Relaxed structures: amorphous SiO2/HfO2 with an oxide layer of 75% Ge and 25% Eu

Each slab has the added oxide between SiO2 below and HfO2 above. Learned potentials melted, quenched and relaxed it. DFT then relaxed only its middle, for up to 12 steps.

A slab (Eu2Ge6Hf24O111Si24), relaxed in r2SCAN:
167
Lattice="10.5 0 0 0 10.5 0 0 0 29" pbc="T T F"
O 0.204 5.249 5.126
O 2.096 7.242 5.26
O 9.776 2.42 5.381
O 7.091 1.838 5.527
O 10 7.893 5.482
O 7.37 8.236 5.465
O 4.869 7.239 5.596
O 8.949 10.359 5.59
Si 0.604 6.722 5.747
Si 8.625 1.405 6.013
Si 10.411 3.842 5.963
O 4.255 3.054 6.131
Si 3.409 7.758 6.104
Si 8.78 8.806 6.063
O 3.461 9.398 6.129
Si 6.324 7.329 6.317
Si 5.748 2.313 6.414
O 1.421 3.504 6.546
O 7.015 5.874 6.506
O 5.224 0.851 6.935
O 9.135 4.276 6.876
O 2.651 1.291 7.122
Si 2.862 2.906 7.053
Si 3.783 0.12 7.16
O 6.499 3.457 7.286
Si 7.624 4.631 7.33
O 0.657 6.54 7.364
O 3.221 7.095 7.582
O 8.755 1.414 7.656
O 8.639 8.682 7.712
O 6.136 8.044 7.781
Si 1.826 6.92 8.406
O 3.176 3.6 8.511
O 3.758 9.966 8.621
Si 7.291 8.768 8.671
O 7.843 4.937 8.894
O 7.026 10.352 8.919
Si 8.054 1.13 9.09
O 1.7 5.607 9.369
O 1.849 8.235 9.358
O 7.318 2.469 9.697
Si 2.692 4.427 9.801
O 7.726 7.91 9.941
Si 3.057 9.224 9.877
O 9.245 0.767 10.097
Si 7.564 4 10.212
O 3.912 5.221 10.488
O 4.301 8.488 10.641
O 2.194 3.333 10.909
O 2.28 10.251 10.878
O 6.31 4.645 10.994
O 8.598 3.945 11.501
Si 8.131 8.131 11.485
Si 9.16 0.413 11.688
Si 4.91 4.914 11.697
O 5.174 0.187 11.798
O 9.215 9.286 11.766
Si 5.183 9.104 11.889
O 8.984 6.843 12.015
O 6.666 8.415 12.127
O 0.073 0.968 12.293
O 4.474 3.424 12.345
Ge 1.657 0.278 12.4
O 7.824 0.895 12.365
Si 2.799 3.183 12.416
O 4.761 6.052 12.8
O 2.648 1.663 13.004
Si 8.47 4.209 13.105
Eu 5.935 1.578 13.188
O 4.408 8.647 13.237
O 2.211 4.235 13.409
Si 9.731 6.699 13.466
O 9.802 5.024 13.633
O 7.182 5.081 13.63
O 0.718 7.169 13.791
O 8.231 2.824 13.925
Si 4.483 7.2 13.926
O 1.883 9.916 13.889
O 8.62 7.291 14.502
O 3.126 7.019 14.723
O 4.691 0.832 14.874
Ge 7.239 6.31 14.922
O 5.729 7.133 14.971
O 9.768 0.742 15.181
Hf 2.879 0.562 15.266
Eu 1.198 4.379 15.262
Ge 1.615 7.775 15.299
Ge 8.9 2.257 15.479
O 0.071 8.513 15.895
O 9.948 3.45 16.046
O 2.176 2.286 16.145
O 2.468 9.271 16.271
Ge 9.725 9.928 16.333
O 1.498 6.25 16.395
O 7.563 5.742 16.522
O 7.573 2.013 16.568
O 8.081 9.526 16.697
O 0.143 0.076 17.812
O 3.324 4.236 17.937
O 5.874 7.589 18.107
O 2.852 0.624 18.203
O 5.74 0.571 18.155
Hf 2.178 2.585 18.167
O 3.2 7.575 18.15
O 0.767 4.124 18.274
Hf 2.006 9.231 18.308
Hf 6.954 9.354 18.282
O 6.297 4.072 18.374
Hf 2.043 5.911 18.366
Hf 7.193 5.992 18.41
O 0.729 7.58 18.373
Hf 7.142 2.16 18.478
O 8.22 7.853 18.971
O 8.127 0.334 19.175
O 8.948 2.701 19.326
O 8.943 5.454 19.375
Hf 4.665 4.149 19.635
Hf 4.425 0.598 19.682
Hf 9.973 0.707 19.652
O 3.505 2.46 19.741
Ge 10.111 4.064 19.694
Hf 9.925 7.365 19.746
Hf 4.549 7.599 19.674
O 3.477 5.815 19.902
O 3.351 9.332 19.882
O 0.769 2.318 20.045
O 5.987 5.905 20.139
O 5.893 9.319 20.14
O 0.461 9.399 20.117
O 5.944 2.265 20.175
O 0.734 5.712 20.171
O 4.767 0.578 21.776
O 10.019 0.579 21.774
O 4.767 4.079 21.777
O 10.018 4.078 21.772
O 4.768 7.577 21.773
O 10.017 7.584 21.774
O 2.046 0.583 21.969
O 7.296 0.576 21.974
O 2.046 4.081 21.971
O 7.294 4.075 21.971
O 2.045 7.584 21.966
O 7.295 7.58 21.972
Hf 0.932 2.332 22.257
Hf 6.18 2.325 22.26
Hf 0.932 5.833 22.254
Hf 6.181 5.827 22.259
Hf 0.929 9.333 22.255
Hf 6.181 9.328 22.26
Hf 3.515 0.579 23.36
Hf 8.769 0.577 23.362
Hf 3.518 4.08 23.362
Hf 8.768 4.077 23.358
Hf 3.515 7.581 23.357
Hf 8.768 7.58 23.36
O 4.812 2.328 23.734
O 10.063 2.331 23.73
O 4.814 5.832 23.733
O 10.064 5.832 23.727
O 4.806 9.328 23.728
O 10.059 9.333 23.73
O 2.37 2.332 23.786
O 7.622 2.328 23.788
O 2.372 5.833 23.781
O 7.623 5.827 23.782
O 2.365 9.332 23.785
O 7.617 9.329 23.793

A slab (Eu2Ge6Hf24O111Si24), relaxed in r2SCAN:
167
Lattice="10.5 0 0 0 10.5 0 0 0 29" pbc="T T F"
O 7.592 0.254 5.208
O 5.003 0.852 5.199
O 8.409 8.034 5.213
O 10.147 10.115 5.434
O 2.281 0.068 5.485
O 4.732 4.597 5.648
O 7.334 5.437 5.585
Si 8.635 9.6 5.736
O 6.743 2.852 5.754
Si 6.46 1.243 5.868
O 2.041 4.934 5.922
Si 3.574 0.929 5.997
O 3.147 2.494 5.952
O 9.927 5.965 6.019
Si 8.407 6.592 6.044
Si 6.264 4.363 6.204
Si 3.355 4.049 6.337
Si 0.918 10.482 6.383
Si 0.693 5.272 6.789
O 0.814 1.424 7.105
O 8.428 9.501 7.345
O 3.861 0.274 7.472
O 6.341 0.931 7.461
O 0.218 3.897 7.454
O 7.872 6.981 7.536
O 0.94 9.397 7.587
O 5.873 8.886 7.652
O 6.105 4.55 7.835
O 3.555 4.084 7.962
O 1.153 6.205 8.017
Si 7.405 8.448 8.04
Si 5.293 10.36 8.113
Si 0.314 2.493 8.195
Si 1.038 7.864 8.476
O 9.287 2.164 8.588
Si 4.897 4.13 8.876
O 10.099 7.978 9.185
O 1.177 2.373 9.578
O 2.153 7.813 9.661
O 7.719 8.624 9.652
O 5.046 10.336 9.717
O 5.002 2.828 9.79
O 4.977 5.461 9.818
O 9.55 0.091 9.85
Si 8.705 1.479 9.92
Si 9.26 9.02 10.073
O 7.217 0.938 10.176
Si 5.978 0.293 10.965
O 8.868 2.638 11.039
Si 1.472 2.064 11.145
Si 2.153 7.223 11.218
O 2.992 2.478 11.433
Si 4.571 2.788 11.377
Si 4.949 5.77 11.404
O 1.114 0.54 11.601
O 3.61 6.628 11.623
O 9.802 8.903 11.611
O 1.09 6.145 11.724
O 5.328 1.453 11.922
O 6.301 9.524 11.935
O 5.03 4.229 12.012
O 6.129 6.77 12.01
O 0.536 3.01 12.127
O 1.961 8.617 12.067
Si 0.688 9.586 12.211
Si 9.441 2.693 12.566
Si 6.156 8.181 12.842
O 8.89 1.349 13.206
O 8.965 4.128 13.308
Eu 0.962 4.922 13.553
O 2.988 4.093 13.661
O 4.737 8.212 13.659
O 0.301 9.631 13.781
O 7.304 8.366 14.019
O 0.189 2.832 14.591
Eu 8.649 10.266 14.563
Si 8.275 4.392 14.793
O 7.449 5.784 14.781
O 7.223 3.204 15.112
O 1.144 7.039 15.162
Ge 3.168 3.555 15.268
Ge 4.249 8.459 15.281
O 2.923 9.562 15.3
Hf 1.031 9.061 15.567
O 2.612 1.914 15.657
Ge 0.844 1.93 15.867
O 1.779 4.571 15.902
Hf 7.528 7.366 15.861
O 0.087 0.35 16.022
O 7.117 0.554 15.971
O 9.343 4.574 16.002
O 9.31 8.21 15.969
O 4.442 4.068 16.299
O 3.517 7.139 16.254
O 5.678 8.292 16.404
Ge 7.129 2.164 16.49
Ge 1.911 6.182 16.513
O 0.677 2.686 17.555
O 1.046 8.742 17.605
O 8.422 2.59 17.716
O 8.154 6.438 17.734
O 5.969 2.606 17.768
O 0.439 6.026 17.765
Hf 9.794 4.144 17.89
O 2.943 5.83 18.061
O 5.539 5.872 18.098
O 8.519 9.377 18.081
O 3.652 9.584 18.104
Hf 4.398 7.532 18.185
Hf 9.703 7.831 18.202
O 3.448 2.177 18.259
Hf 4.521 4.098 18.298
Ge 4.269 0.648 18.662
O 5.916 0.572 19.223
O 5.992 7.965 19.337
O 0.833 0.597 19.441
Hf 1.813 9.381 19.445
Hf 1.713 2.355 19.451
Hf 7.252 2.51 19.469
Hf 7.063 6.013 19.454
O 0.614 4.134 19.582
Hf 1.648 5.893 19.62
Hf 7.319 9.534 19.552
O 8.479 4.303 19.67
O 5.976 4.113 19.776
O 0.598 7.701 19.802
O 3.158 4.189 19.941
O 3.198 7.63 19.889
O 8.448 7.635 20
O 3.218 0.582 20.084
O 8.286 0.804 20.059
O 2.03 2.441 21.61
O 7.279 2.445 21.621
O 2.028 5.945 21.614
O 7.275 5.947 21.627
O 2.026 9.437 21.61
O 7.273 9.44 21.623
O 4.559 2.441 21.811
O 9.806 2.443 21.815
O 4.558 5.941 21.808
O 9.804 5.942 21.815
O 4.555 9.438 21.816
O 9.802 9.438 21.819
Hf 3.446 0.689 22.093
Hf 8.694 0.69 22.105
Hf 3.444 4.19 22.093
Hf 8.692 4.191 22.107
Hf 3.441 7.689 22.096
Hf 8.688 7.691 22.109
Hf 0.784 2.439 23.198
Hf 6.029 2.439 23.204
Hf 0.778 5.939 23.201
Hf 6.023 5.94 23.208
Hf 0.782 9.437 23.2
Hf 6.027 9.438 23.208
O 2.077 0.687 23.564
O 4.882 0.691 23.627
O 7.324 0.692 23.576
O 10.137 0.69 23.627
O 2.077 4.186 23.567
O 4.88 4.192 23.624
O 7.323 4.187 23.582
O 10.136 4.193 23.629
O 2.077 7.692 23.574
O 4.88 7.686 23.627
O 7.324 7.694 23.587
O 10.135 7.687 23.631

A slab (Eu2Ge6Hf24O111Si24), relaxed in r2SCAN:
167
Lattice="10.5 0 0 0 10.5 0 0 0 29" pbc="T T F"
O 1.678 7.81 5.088
O 2.26 10.498 5.32
O 1.025 2.388 5.53
O 1.518 5.007 5.585
O 9.948 6.637 5.553
O 4.038 8.484 5.74
Si 2.509 8.99 5.846
O 7.526 5.428 5.859
Si 1.042 6.544 5.869
Si 2.102 1.363 6.196
O 3.497 2.172 6.186
O 5.216 6.1 6.22
O 5.687 0.768 6.346
O 5.747 3.474 6.26
Si 0.705 3.779 6.305
O 9.637 4.157 6.279
Si 9.001 5.64 6.407
Si 6.244 4.941 6.706
Si 4.938 7.596 6.748
Si 4.978 2.168 6.8
O 6.199 8.6 7.02
O 2.074 9.091 7.398
O 1.365 6.654 7.468
Si 6.011 10.142 7.487
O 1.629 1.094 7.744
O 0.963 3.523 7.907
O 8.922 6.267 7.899
O 4.189 7.248 8.116
O 7.383 0.137 8.155
O 9.574 1.588 8.204
O 6.573 4.87 8.313
O 4.911 2.234 8.443
Si 1.471 7.997 8.394
Si 0.591 2.062 8.547
O 4.709 10.22 8.512
O 10.448 8.305 8.821
Si 8.236 1.189 9.023
O 7.434 2.569 9.029
Si 9.222 7.257 9.223
Si 4.601 1.018 9.456
Si 7.158 4.025 9.574
Si 3.876 7.113 9.661
O 2.39 7.783 9.736
O 7.813 7.999 9.723
O 0.732 2.109 10.141
O 3.779 5.553 10.115
O 3.264 1.004 10.358
O 8.48 4.405 10.425
O 5.13 7.784 10.41
O 8.617 0.613 10.473
O 5.83 1.078 10.496
O 9.821 6.484 10.555
O 6.008 4.113 10.689
Si 6.651 8.068 10.919
Si 4.545 4.565 11.12
Si 9.522 5.15 11.443
O 3.677 3.285 11.466
O 0.386 4.238 11.637
Si 0.578 2.62 11.659
Si 3.329 1.749 11.821
O 6.414 9.447 11.769
Si 5.95 0.485 12
O 7.082 6.955 11.972
Si 8.721 0.847 12.065
O 9.721 2.08 12.376
O 1.837 1.917 12.451
O 4.863 5.347 12.513
O 4.513 0.968 12.662
O 7.252 1.172 12.691
O 9.361 10.001 12.671
O 8.921 5.279 12.982
Hf 6.871 5.707 13.451
O 2.596 6.695 13.547
O 0.67 8.265 13.749
Ge 3.834 5.568 13.977
O 6.716 3.825 14.131
O 3.328 9.203 14.163
Ge 9.986 9.441 14.177
Si 2.181 8.073 14.301
O 3.312 4.092 14.6
O 5.248 6.456 14.606
O 0.418 0.113 15.128
O 8.686 8.797 15.138
O 7.565 6.231 15.332
O 5.94 9.85 15.335
Eu 9.476 4.834 15.377
O 0.139 2.857 15.766
Ge 6.311 3.417 15.775
O 8.297 0.914 15.887
O 0.914 5.598 15.882
O 2.209 8.026 15.955
Hf 4.181 9.221 15.995
Ge 7.504 9.801 16.046
Ge 10.045 1.264 16.096
O 5.266 2.094 16.148
Ge 6.042 6.356 16.392
Eu 2.199 3.842 16.481
O 7.929 3.411 16.605
O 5.403 4.716 16.587
O 5.005 7.688 16.824
Hf 1.356 7.024 17.492
O 7.501 8.848 17.532
O 3.748 10.481 17.554
O 2.823 5.674 17.71
O 9.957 1.041 17.862
O 9.984 5.965 17.892
O 6.659 0.618 17.964
O 7.024 6.2 17.952
Hf 4.84 1.701 18.078
O 10.348 8.543 18.113
Hf 8.051 2.066 18.238
O 3.549 3.13 18.348
Hf 8.635 7.418 18.453
O 2.401 8.209 18.7
O 6.274 3.014 18.797
O 1.17 3.681 18.762
O 8.624 3.582 19.371
Hf 3.026 4.742 19.425
Hf 10.155 10.1 19.418
Hf 10.259 4.728 19.503
Hf 6.743 4.83 19.461
Hf 3.351 9.638 19.485
Hf 6.677 9.762 19.505
O 5.106 8.669 19.6
O 1.473 0.25 19.903
O 4.915 0.731 19.931
O 8.451 0.796 19.908
O 4.911 5.49 19.907
O 8.456 8.754 19.898
O 1.401 5.942 19.998
O 8.436 6.037 20.009
O 3.194 4.725 21.595
O 6.696 4.725 21.596
O 10.196 4.727 21.598
O 3.196 9.975 21.584
O 6.693 9.978 21.585
O 10.196 9.98 21.583
O 3.195 2.001 21.779
O 6.695 2.002 21.782
O 10.195 2.006 21.78
O 3.196 7.249 21.79
O 6.696 7.25 21.788
O 10.196 7.252 21.778
Hf 1.444 0.887 22.066
Hf 4.944 0.885 22.064
Hf 8.445 0.888 22.065
Hf 1.445 6.135 22.079
Hf 4.945 6.135 22.08
Hf 8.446 6.134 22.08
Hf 3.195 3.467 23.174
Hf 6.695 3.467 23.177
Hf 10.196 3.468 23.178
Hf 3.196 8.724 23.171
Hf 6.697 8.724 23.171
Hf 10.196 8.722 23.165
O 4.944 4.761 23.549
O 1.444 10.013 23.537
O 4.943 10.014 23.538
O 8.442 10.014 23.534
O 1.445 2.318 23.597
O 4.944 2.319 23.595
O 8.445 2.318 23.599
O 1.446 4.761 23.551
O 8.444 4.76 23.553
O 1.441 7.573 23.601
O 4.946 7.574 23.603
O 8.449 7.575 23.6

A slab (Eu2Ge6Hf24O111Si24), relaxed in r2SCAN:
167
Lattice="10.5 0 0 0 10.5 0 0 0 29" pbc="T T F"
O 0.426 2.668 5.087
O 3.056 2.138 5.21
O 5.72 2.302 5.152
O 8.345 2.953 5.24
O 6.562 4.777 5.718
Si 6.883 3.196 5.848
Si 9.728 3.36 5.948
Si 4.426 1.811 6
Si 1.737 2.535 6.043
O 4.343 6.039 6.042
O 10.031 4.957 6.073
O 3.531 8.483 6.121
O 1.696 6.511 6.221
O 4.562 0.267 6.377
Si 3.181 6.99 6.622
O 1.871 3.975 6.812
Si 5.746 5.693 6.767
Si 0.891 5.282 6.913
O 1.403 1.349 7.119
Si 4.098 9.515 7.243
O 6.633 6.939 7.255
O 4.299 2.592 7.423
O 6.863 2.815 7.442
O 9.836 2.84 7.502
O 9.449 0.381 7.977
Si 0.095 1.511 8.075
O 5.412 4.876 8.128
O 5.341 8.984 8.133
Si 5.512 3.273 8.242
O 3.284 7.019 8.257
O 7.892 8.933 8.304
O 2.936 9.624 8.395
O 0.522 5.616 8.451
Si 6.588 8.017 8.459
Si 8.549 10.156 9.127
Si 2.734 8.253 9.259
O 1.163 7.937 9.467
O 0.673 1.662 9.562
O 7.647 0.895 9.677
O 5.704 2.75 9.757
Si 0.581 6.46 9.795
O 6.249 7.406 9.888
O 9.569 6.7 10.335
O 9.149 9.384 10.428
Si 6.614 1.707 10.606
O 3.316 8.389 10.767
O 1.584 5.718 10.867
Si 0.708 1.972 11.121
O 6.32 5.332 11.35
Si 9.15 7.99 11.259
O 0.378 3.537 11.427
Si 6.311 6.963 11.431
O 5.794 0.739 11.53
O 7.544 2.811 11.689
O 9.973 1.173 11.803
O 2.115 1.564 11.821
O 7.714 7.625 11.941
Si 1.3 4.689 12.111
O 5.025 7.415 12.339
O 10.339 8.111 12.343
Si 6.554 4.139 12.394
Si 3.557 8.165 12.363
Ge 8.872 1.837 12.93
O 2.52 3.887 12.867
O 5.381 3.291 12.99
O 2.282 7.441 13.117
O 0.483 5.593 13.192
O 3.681 9.542 13.243
Si 2.403 2.269 13.285
Si 0.673 7.21 13.401
O 7.41 4.959 13.547
Eu 5.828 1.196 13.628
O 7.953 0.647 13.672
O 9.32 3.142 14.026
O 3.589 1.455 14.132
O 1.16 2.059 14.242
O 0.012 7.57 14.828
Ge 8.072 4.115 14.889
O 7.421 8.085 14.907
Ge 3.448 10.243 14.865
O 4.505 7.491 15.345
O 6.924 2.793 15.361
O 5.202 10.053 15.395
Ge 9.07 8.182 15.668
Ge 5.961 8.415 15.825
Eu 0.378 2.933 16.022
O 9.32 9.831 16.081
O 2.326 10.203 16.127
O 9.103 4.659 16.17
O 2.588 5.138 16.235
Ge 4.119 5.965 16.168
O 5.671 5.205 16.384
O 9.03 1.964 16.76
Si 7.44 2.19 16.787
O 8.93 7.251 17.105
O 6.979 0.732 17.256
O 6.34 8.501 17.545
O 0.743 1.395 17.787
Hf 9.426 0.103 17.881
O 7.044 3.285 17.933
O 4.002 6.443 17.967
O 4.05 1.142 18.092
O 0.553 4.037 18.053
Hf 9.458 5.603 18.086
O 0.777 6.538 18.063
O 3.883 9.169 18.155
Hf 2.283 0.003 18.289
O 3.973 3.898 18.331
Hf 2.301 5.199 18.429
O 0.481 9.399 18.399
Hf 5.583 10.342 18.421
Hf 5.711 5.105 18.461
O 7.539 5.837 18.57
O 8.307 9.501 19.163
O 9.24 1.474 19.539
Hf 7.452 7.725 19.479
Hf 0.508 2.63 19.573
Hf 0.723 7.817 19.614
Hf 4.025 7.834 19.645
Hf 4.05 2.462 19.664
O 2.224 1.443 19.817
O 5.909 1.37 19.79
Hf 7.577 2.585 19.78
O 5.648 6.653 19.848
O 9.376 7.012 19.791
O 2.389 6.638 19.928
O 9.228 3.996 20.007
O 5.823 3.9 20.148
O 2.137 3.968 20.102
O 2.303 9.228 20.105
O 5.708 9.176 20.09
O 0.492 2.843 21.744
O 3.994 2.844 21.74
O 7.502 2.841 21.744
O 0.491 8.095 21.733
O 3.993 8.096 21.734
O 7.497 8.09 21.735
O 0.491 0.122 21.927
O 3.996 0.122 21.93
O 7.495 0.118 21.925
O 0.49 5.369 21.935
O 3.991 5.368 21.937
O 7.494 5.368 21.936
Hf 2.24 4.254 22.226
Hf 5.742 4.256 22.227
Hf 9.242 4.251 22.23
Hf 2.242 9.507 22.214
Hf 5.744 9.505 22.217
Hf 9.243 9.501 22.213
Hf 0.492 1.586 23.323
Hf 3.995 1.59 23.322
Hf 7.495 1.583 23.323
Hf 0.491 6.843 23.319
Hf 3.99 6.844 23.32
Hf 7.493 6.841 23.322
O 2.243 0.44 23.742
O 5.747 0.44 23.745
O 9.241 0.435 23.743
O 2.244 2.881 23.697
O 5.742 2.882 23.697
O 9.243 2.878 23.705
O 5.742 5.696 23.749
O 2.239 8.135 23.686
O 5.739 8.136 23.692
O 9.242 8.133 23.692
O 2.24 5.694 23.75
O 9.24 5.692 23.753

A slab (Eu2Ge6Hf24O111Si24), relaxed in r2SCAN:
167
Lattice="10.5 0 0 0 10.5 0 0 0 29" pbc="T T F"
O 8.34 2.939 5.109
O 9.342 5.638 5.348
O 2.795 9.296 5.539
O 4.373 0.968 5.697
O 0.444 3.66 5.707
O 0.24 7.899 5.673
Si 9.357 4.074 5.795
O 2.63 5.498 5.814
O 7.881 7.636 6.069
O 5.598 9.187 6.119
O 5.832 3.13 6.237
Si 9.432 7.019 6.216
Si 4.148 9.952 6.245
O 2.979 3.093 6.314
Si 1.805 4.212 6.439
O 5.072 6.774 6.407
Si 1.552 8.604 6.412
Si 4.413 2.364 6.545
Si 7.42 2.819 6.517
Si 6.339 7.835 6.684
Si 3.541 6.37 6.862
O 8.438 3.956 7.193
O 2.469 7.542 7.277
O 0.802 9.751 7.276
O 7.462 1.465 7.45
O 9.897 6.681 7.756
O 3.784 10.035 7.837
O 1.189 4.68 7.896
O 4.423 2.023 8.134
O 3.766 5.393 8.136
O 6.7 7.83 8.261
Si 0.62 0.262 8.515
O 9.77 1.144 8.501
O 1.883 1.278 8.515
Si 3.447 0.871 8.698
Si 0.252 5.694 8.757
Si 8.202 1.289 8.905
Si 3.193 6.056 9.567
O 1.563 6.377 9.58
O 4.254 7.322 9.627
O 7.157 0.323 9.653
O 8.167 2.688 9.745
O 9.728 4.967 9.75
Si 5.855 7.659 9.687
O 0.53 9.759 9.809
O 4.285 0.525 10.074
O 6.747 6.486 10.348
Si 5.804 0.07 10.519
Si 9.084 3.749 10.596
O 5.868 8.966 10.651
O 3.514 5.131 10.85
Si 0.055 9.47 11.354
O 10.081 2.905 11.495
O 7.992 4.345 11.698
O 9.344 10.443 11.712
O 10.083 7.942 11.788
O 5.993 0.903 11.939
Ge 7.075 5.815 11.902
O 4.467 3.102 12.13
O 1.445 9.623 12.18
Si 4.135 4.691 12.275
O 3.414 0.737 12.576
O 5.549 5.431 12.62
Si 4.727 1.64 12.716
Eu 8.874 1.697 12.796
O 7.854 6.852 13.065
Si 2.661 9.933 13.132
Ge 9.521 7.386 13.362
O 3.672 8.677 13.388
O 3.207 5.016 13.548
O 0.112 6.054 13.879
O 0.024 1.317 14.046
O 5.106 1.674 14.286
O 2.148 10.314 14.642
O 9.449 8.518 14.723
Si 1.312 1.172 14.929
O 7.549 2.48 15.068
Ge 3.998 8.317 15.071
O 2.27 2.493 15.159
O 4.932 6.774 15.332
Ge 5.791 2.626 15.533
O 5.32 4.342 15.508
Hf 3.428 5.353 15.486
Ge 10.356 5.436 15.51
O 8.654 6.122 15.616
O 2.426 7.412 15.594
O 9.84 3.683 15.68
O 5.015 9.364 15.946
O 1.496 4.728 16.082
Hf 6.737 5.876 16.231
Si 8.488 3.048 16.304
O 0.828 1.2 16.518
O 7.068 7.903 16.569
Hf 9.07 8.099 16.627
Ge 1.518 3.005 16.757
O 0.288 6.775 16.832
O 5.528 2.124 17.141
O 7.595 4.147 17.072
Si 1.716 7.927 17.121
O 0.564 9.16 17.247
O 8.752 1.931 17.462
O 3.504 5.715 17.472
O 3.202 8.657 17.487
Hf 5.361 8.277 17.714
O 2.977 2.894 17.857
O 5.935 6.193 18.044
O 8.655 9.736 17.962
Hf 10.318 0.541 18.129
O 8.688 6.451 18.136
O 0.431 2.927 18.262
O 5.523 9.965 18.648
O 1.645 7.318 18.74
Hf 5.171 2.722 18.979
Hf 10.446 6.257 19.17
Hf 3.19 6.045 19.333
Eu 3.149 9.902 19.313
O 1.384 0.812 19.364
Hf 8.278 2.851 19.365
O 6.737 1.526 19.533
O 6.659 4.087 19.543
Hf 7.344 6.115 19.529
O 6.88 8.062 19.54
Hf 7.386 10.012 19.503
Hf 2.036 2.84 19.611
O 1.485 4.862 19.649
O 9.22 1.026 19.889
O 3.973 1.404 19.925
O 4.02 4.241 19.933
O 9.213 4.643 19.932
O 4.131 7.804 19.869
O 9.7 7.814 20.038
O 2.833 2.751 21.57
O 8.084 2.751 21.56
O 2.834 6.25 21.571
O 8.085 6.251 21.56
O 2.833 9.753 21.571
O 8.084 9.752 21.561
O 0.111 2.748 21.761
O 5.359 2.747 21.765
O 0.112 6.248 21.759
O 5.359 6.246 21.764
O 0.11 9.747 21.762
O 5.359 9.747 21.765
Hf 9.498 0.997 22.045
Hf 9.498 4.498 22.045
Hf 9.498 7.997 22.045
Hf 4.246 0.998 22.057
Hf 4.246 4.497 22.057
Hf 4.247 7.997 22.056
Hf 6.835 2.746 23.147
Hf 6.834 6.246 23.146
Hf 6.835 9.746 23.147
Hf 1.581 2.747 23.153
Hf 1.58 6.247 23.152
Hf 1.581 9.746 23.153
O 2.875 1 23.53
O 8.128 0.999 23.517
O 2.875 4.497 23.529
O 8.127 4.499 23.515
O 2.876 7.999 23.527
O 8.127 7.998 23.515
O 0.434 0.997 23.573
O 5.688 0.996 23.578
O 0.434 4.498 23.575
O 5.688 4.497 23.578
O 0.433 7.996 23.575
O 5.687 7.996 23.578
